Relaxed structures: amorphous C90Si10 at 2.252 g/cm³

A learned potential made each cell by melting and quenching, and DFT then relaxed it at 0 K.

A cell of the glass, at a fixed density (C90Si10), relaxed in r2SCAN+rVV10:
100
Lattice="10.0139 0 0 0 10.0139 0 0 0 10.0139" pbc="T T T"
Si 1.773 5.846 0.013
C 9.758 7.487 0.039
C 7.437 0.441 0.134
C 8.588 8.251 0.146
C 3.851 0.834 0.273
C 4.554 3.757 0.309
Si 5.547 9.013 0.266
C 2.554 0.444 0.464
C 9.285 1.852 1.034
C 9.536 6.359 0.954
C 0.501 1.175 1.054
Si 6.303 1.548 1.121
C 0.415 5.343 1.149
C 7.699 7.607 1.17
C 4.861 0.39 1.29
C 6.54 8.231 1.508
C 8.321 6.43 1.65
C 4.374 3.99 1.9
C 2.28 10.001 1.873
Si 3.398 7.154 2.055
C 8.543 1.566 2.224
C 1.101 0.583 2.267
C 0.143 4.573 2.327
Si 5.919 5.425 2.301
C 7.832 5.367 2.48
C 7.262 2.13 2.552
C 4.651 9.665 2.645
Si 2.851 4.897 2.668
C 3.152 9.097 2.673
C 5.819 8.388 2.779
C 8.837 4.476 2.92
C 1.218 4.143 3.059
C 5.094 7.008 3.082
C 9 0.651 3.247
C 0.376 0.58 3.521
Si 4.503 3.125 3.68
C 7.308 2.838 3.789
C 8.184 9.625 3.807
C 6.785 8.995 3.868
C 4.882 0.424 3.974
C 8.687 3.457 3.99
C 2.787 8.831 4.083
C 4.364 6.861 4.337
C 1.08 3.653 4.409
C 3.406 4.498 4.415
C 6.203 3.335 4.465
C 4.185 1.511 4.579
C 8.064 8.577 4.628
C 5.916 9.832 4.673
C 9.755 3.112 4.828
C 3.519 7.839 4.805
C 0.881 0.357 4.86
C 4.318 5.512 4.97
C 1.892 9.404 5
C 2.25 3.859 5.149
C 6.345 4.169 5.598
C 5.408 5.272 5.753
C 4.264 1.664 6.045
C 6.165 10.002 6.024
C 0.441 0.995 6.101
C 9.716 2.223 6.072
C 8.021 8.159 6.051
C 3.129 7.858 6.162
C 2.102 8.798 6.282
C 7.418 4.43 6.499
C 6.005 6.302 6.512
C 2.487 3.621 6.565
C 8.474 6.761 6.6
C 5.209 0.827 6.718
C 7.381 5.902 6.72
C 7.016 8.913 6.656
C 9.795 6.144 6.795
C 3.476 2.638 6.956
C 0.742 5.416 7.106
C 5.351 7.298 7.232
C 9.072 2.616 7.31
C 3.87 7.486 7.288
C 0.855 0.441 7.432
C 8.057 3.565 7.441
C 1.854 4.515 7.506
C 1.531 9.197 7.489
C 6.099 8.426 7.668
C 5.191 0.643 8.138
C 3.747 2.622 8.349
C 3.183 7.638 8.483
C 5.587 9.42 8.542
C 0.622 1.184 8.649
C 9.551 2.115 8.63
C 1.849 8.219 8.571
C 2.404 4.575 8.839
C 4.596 1.629 9.089
Si 7.309 3.515 9.184
C 3.434 3.684 9.224
C 1.039 7.505 9.487
C 8.869 2.518 9.823
C 5.575 2.644 9.839
C 1.267 0.945 9.926
Si 4.192 7.082 9.92
C 8.224 9.538 9.851
Si 5.723 5.275 10.006

A cell of the glass, at a fixed density (C90Si10), relaxed in r2SCAN+rVV10:
100
Lattice="10.0139 0 0 0 10.0139 0 0 0 10.0139" pbc="T T T"
C 6.609 0.311 0.143
C 2.702 8.94 0.117
C 1.777 7.798 0.25
C 8.507 5.34 0.812
C 9.859 5.86 0.798
C 7.37 1.146 0.975
C 2.386 1.237 1.041
C 7.167 2.547 0.993
C 2.809 9.944 1.212
C 2.79 3.596 1.318
C 9.016 9.333 1.324
C 4.265 5.541 1.424
C 0.989 7.773 1.416
C 8.469 0.562 1.754
C 0.394 6.561 1.844
C 2.818 2.316 1.918
C 7.503 5.495 1.891
C 0.235 8.952 1.941
C 3.49 4.592 2.031
C 7.591 3.123 2.217
C 7.004 6.752 2.431
C 7.056 4.4 2.574
Si 5.143 6.563 2.762
C 9.002 1.268 2.859
Si 3.446 9.517 2.957
C 0.645 9.582 3.116
C 3.555 2.244 3.187
C 8.375 2.491 3.188
C 0.239 6.478 3.297
C 7.766 7.422 3.338
C 0.047 0.726 3.607
C 4.142 1.075 3.685
Si 3.662 4.127 3.795
C 9.175 7.194 3.799
C 4.475 8.07 3.805
C 6.533 4.53 3.935
C 1.806 9.192 3.951
C 1.579 6.439 4.078
C 5.286 5.22 4.199
C 7.107 8.278 4.33
C 8.479 3.107 4.466
C 2.547 5.535 4.537
C 5.759 8.633 4.479
C 1.852 7.811 4.673
C 0.745 1.121 4.83
C 7.478 4.041 4.843
C 4.96 0.988 4.93
C 9.337 7.957 5.019
C 1.742 0.193 5.094
C 3.363 7.713 5.133
C 8.075 8.541 5.386
C 4.988 5.836 5.512
C 4.949 2.14 5.622
C 9.418 3.01 5.555
C 3.492 6.239 5.613
C 0.613 8.011 5.606
C 5.493 9.64 5.59
C 0.514 2.15 5.766
C 7.872 4.658 6.086
C 2.564 0.275 6.246
C 4.498 3.205 6.156
Si 3.88 8.982 6.424
C 9.102 4 6.508
C 5.913 6.213 6.461
C 7.309 5.807 6.591
Si 7.262 9.438 6.77
C 1.316 2.266 6.974
C 2.975 5.957 7.09
C 2.455 1.333 7.159
C 4.108 3.677 7.388
Si 0.658 8.016 7.4
C 9.841 4.147 7.708
Si 8.491 6.772 7.665
C 3.386 4.84 7.801
C 2.377 7.092 7.924
C 0.9 3.238 7.985
C 3.625 1.413 8.145
Si 5.57 7.051 8.131
C 3.733 8.007 8.068
C 7.195 8.036 8.294
Si 9.537 9.949 8.322
C 4.372 2.593 8.359
C 9.345 5.252 8.636
C 4.312 0.331 8.836
C 3.602 9.066 9.102
C 0.671 0.773 9.294
C 5.453 2.346 9.284
C 1.527 3.026 9.334
C 3.269 4.832 9.304
C 5.65 5.581 9.328
C 1.561 6.792 9.253
C 5.489 0.88 9.474
C 6.637 4.617 9.509
C 0.377 5.953 9.496
C 8.134 4.968 9.571
Si 7.885 9.072 9.722
C 1.468 1.665 9.906
C 6.375 3.192 9.958
C 2.401 3.894 9.98
C 4.342 5.378 9.993

A cell of the glass, at a fixed density (C90Si10), relaxed in r2SCAN+rVV10:
100
Lattice="10.0139 0 0 0 10.0139 0 0 0 10.0139" pbc="T T T"
C 7.754 9.201 0.065
C 9.827 4.269 0.168
C 8.394 4.123 0.335
C 2.4 3.129 0.575
C 5.596 7.599 0.633
C 8.901 1.098 0.849
C 3.703 2.631 0.755
C 4.293 7.042 0.824
C 6.44 1.944 1.081
C 0.736 4.911 1.092
C 0.344 7.568 1.287
C 1.934 4.215 1.403
C 7.572 8.861 1.4
C 7.759 1.703 1.528
C 6.335 8.225 1.688
Si 0.14 0.35 1.909
C 4.388 3.078 1.895
C 0.562 6.218 1.88
C 5.705 2.721 1.981
Si 8.026 4.196 2.148
C 3.68 7.304 2.062
C 9.968 8.567 2.333
C 2.669 4.642 2.547
C 8.578 9.209 2.458
C 7.804 2.368 2.902
C 6.559 3.299 2.949
C 3.819 3.943 2.898
Si 2.244 6.433 2.921
C 4.409 8.021 3.042
C 5.754 8.374 2.954
C 1.4 0.99 3.073
C 2.424 0.26 3.302
Si 9.409 5.598 3.288
Si 3.352 8.968 4.14
Si 8.128 9.888 4.103
C 7.958 1.68 4.154
C 5.854 3.612 4.175
C 4.502 3.981 4.171
C 6.502 8.798 4.195
Si 0.174 8.158 4.273
C 8.665 6.888 4.545
C 1.96 7.617 4.507
C 7.352 7.656 4.739
Si 0.949 1.053 4.899
Si 0.676 4.379 4.929
C 7.409 2.143 5.349
C 6.435 3.187 5.344
C 9.648 9.658 5.315
C 4.439 9.916 5.266
C 0.362 2.663 5.412
C 3.845 4.246 5.441
C 5.708 9.31 5.393
C 2.507 4.722 5.522
C 8.673 6.117 5.853
C 2.389 1.083 6.121
C 7.011 7.596 6.082
C 9.47 5.057 6.186
C 3.675 0.577 6.281
Si 2.1 7.272 6.38
C 5.837 3.368 6.595
C 6.344 8.743 6.561
C 7.374 1.544 6.687
C 4.637 4.174 6.693
C 2.156 5.462 6.667
C 7.64 6.517 6.73
C 0.648 2.591 6.833
C 9.257 9.662 6.835
C 7.99 0.3 7.211
C 1.768 1.787 7.194
C 3.6 8.027 7.234
C 6.511 2.427 7.447
C 9.089 4.363 7.351
C 4.071 0.446 7.697
C 0.953 7.842 7.698
C 0.003 3.37 7.817
C 7.18 5.78 7.824
C 3.954 9.079 7.811
C 7.004 9.281 7.762
C 4.129 4.816 7.873
C 2.814 5.387 7.876
C 0.009 8.946 7.881
C 7.933 4.613 8.083
C 2.358 1.997 8.45
C 3.647 1.437 8.664
C 6.043 6.245 8.681
C 6.685 2.621 8.879
C 4.8 5.59 8.891
C 1.338 7.251 8.929
C 2.541 6.308 8.997
C 7.043 8.606 8.992
C 0.471 3.452 9.135
C 7.606 3.678 9.206
C 9.943 9.168 9.297
C 1.723 2.84 9.402
C 6.223 7.474 9.367
C 3.774 6.304 9.703
C 4.408 1.879 9.751
C 5.88 1.883 9.806
C 8.883 0.067 9.887
C 0.589 7.985 9.975

A cell of the glass, at a fixed density (C90Si10), relaxed in r2SCAN+rVV10:
100
Lattice="10.0139 0 0 0 10.0139 0 0 0 10.0139" pbc="T T T"
C 7.339 0.929 0.115
C 6.258 6.333 0.083
C 9.954 3.039 0.225
C 8.086 4.747 0.382
Si 9.525 9.486 0.408
C 6.622 8.728 0.597
C 2.194 0.063 0.729
C 0.855 0.891 0.744
C 6.623 1.969 0.703
C 6.966 7.356 0.774
C 7.701 9.768 0.926
Si 0.811 7.797 1.196
C 8.636 5.607 1.369
C 2.243 8.917 1.467
C 0.473 3.119 1.561
C 8.073 6.917 1.584
C 0.884 1.854 1.913
C 9.886 5.485 2.069
C 6.588 2.188 2.16
C 0.828 4.424 2.152
C 7.949 0.023 2.368
C 8.879 7.658 2.5
C 2.212 4.645 2.554
C 4.579 4.169 2.743
C 2.953 5.925 2.732
Si 3.053 7.895 2.714
C 3.261 3.588 2.789
C 0.089 6.777 2.761
C 7.531 1.304 2.897
C 5.823 3.21 2.933
C 4.373 5.618 2.867
C 1.72 1.597 2.999
C 8.689 9.012 3.017
C 2.908 2.305 3.275
C 5.201 6.817 3.305
C 4.722 8.176 3.269
C 2.004 0.499 3.785
C 8.126 1.788 4.105
C 5.177 9.266 4.145
C 6.275 6.674 4.156
C 2.024 8.17 4.207
C 6.234 3.349 4.263
C 1.385 9.359 4.308
C 3.202 1.151 4.386
Si 1.132 6.633 4.391
Si 9.582 9.484 4.536
C 9.345 1.258 4.625
C 4.489 0.428 4.673
C 6.958 7.761 4.676
C 7.466 2.86 4.767
C 6.415 9.032 4.819
C 5.691 4.389 5.08
C 6.421 5.673 5.18
C 0.103 2.038 5.54
C 7.932 7.293 5.6
C 5.002 5.297 5.717
C 2.716 1.677 5.751
C 4.861 0.928 5.948
C 8.01 3.351 5.946
C 8.915 8.315 6.018
C 6.892 9.735 5.996
C 1.423 2.073 6.124
C 7.534 6.054 6.064
C 9.333 2.992 6.24
C 0.612 6.491 6.212
C 6.037 0.617 6.64
C 3.808 1.605 6.614
Si 3.929 6.459 6.72
C 8.033 9.325 6.702
C 9.969 7.606 6.772
Si 7.673 4.648 7.2
Si 1.871 5.717 7.342
C 9.948 3.426 7.406
C 1.324 2.868 7.459
C 2.4 3.953 7.631
Si 3.485 8.57 7.909
C 6.256 1.05 7.961
C 3.662 3.575 8.032
C 8.295 9.766 7.997
C 3.886 2.056 8.06
C 0.159 8.099 8.104
C 9.08 4.112 8.268
C 4.626 5.812 8.333
C 4.723 4.453 8.538
C 1.49 1.922 8.623
C 9.416 9.138 8.636
C 7.38 0.658 8.671
C 5.146 1.583 8.827
C 2.765 1.497 8.883
Si 1.626 7.337 8.987
C 5.203 6.734 9.248
C 4.754 8.065 9.221
C 5.77 3.975 9.431
C 9.056 3.953 9.639
C 4.629 0.375 9.724
C 0.567 1.875 9.678
C 5.78 2.641 9.738
C 3.244 0.62 9.917
C 6.738 4.983 9.965
C 5.375 9.085 9.975
